Computed properties of Fr9SbP2 (Immm)

Fr9SbP2 was derived from Fr3Bi (Fm-3m; itself a constructed crystal) by replacing 33.3% of the Bi by Sb in an ordered pattern, then replacing Bi by P.

Our DFT code relaxed the cell in HSE06, with our DFT code's soft PAW datasets, plane waves to 480 eV, Gaussian smearing of 0.1 eV. That geometry also served for mBEEF (VASP) and the hybrid HISS (our DFT code). A copy was also relaxed with r2SCAN (our DFT code).

Computing times, on virtual CPUs of a shared AMD EPYC server
Method | k-points | One run
HSE06 (our DFT code) | 5×5×5 | 90 s on 16 CPUs
r2SCAN (our DFT code) | 5×5×5 | 2.7 min on 2 CPUs
mBEEF (VASP) | 5×5×5 | not given
HISS (our DFT code) | 3×3×3 | 74 s on 6 CPUs
One run is the wall time to compute the 12-atom cell from scratch, at fixed geometry with those k-points, plus any analysis of its bands, orbitals and charges, which differs between methods.

Spin-orbit coupling is left out of the properties listed below, though the crystal holds Sb. The formation energy's elemental references include orthorhombic P. mBEEF is a meta-GGA that was fitted to molecules, solids and adsorption together. mBEEF typically makes a semiconductor's gap 0.5 eV too narrow. HISS is a doubly range-separated hybrid on PBE, with exact exchange only at middle range.

The crystal is orthorhombic, Immm (No. 71), with a = 6.424 Å, b = 9.345 Å, c = 19.328 Å. Its sites are Sb 2b (1/2, 0, 0); P 4j (0, 1/2, 0.1616); Fr 4i (0, 0, 0.1471), 2c (0, 0, 1/2), 8l (0, 0.237, 0.3234), 4g (0, 0.278, 0).

Property | Method and value
Band gap (eV) | HSE06 gives 0.45, r2SCAN gives 0.42, mBEEF gives 0.60, HISS gives 0.61
Formation energy (eV/atom) | HSE06 gives −0.093, r2SCAN gives −0.251
Volume per atom (Å³) | HSE06 gives 48.35, r2SCAN gives 48.11
Harmonic-mean electron mass (m_e) | r2SCAN gives 0.114

In HSE06 the gap is indirect. PBEsol in our DFT code disagrees on the band gap, giving 0.07 eV. The machine-learned potential PET-MAD-S 1.6 has no result, as it relaxes the crystal to another structure.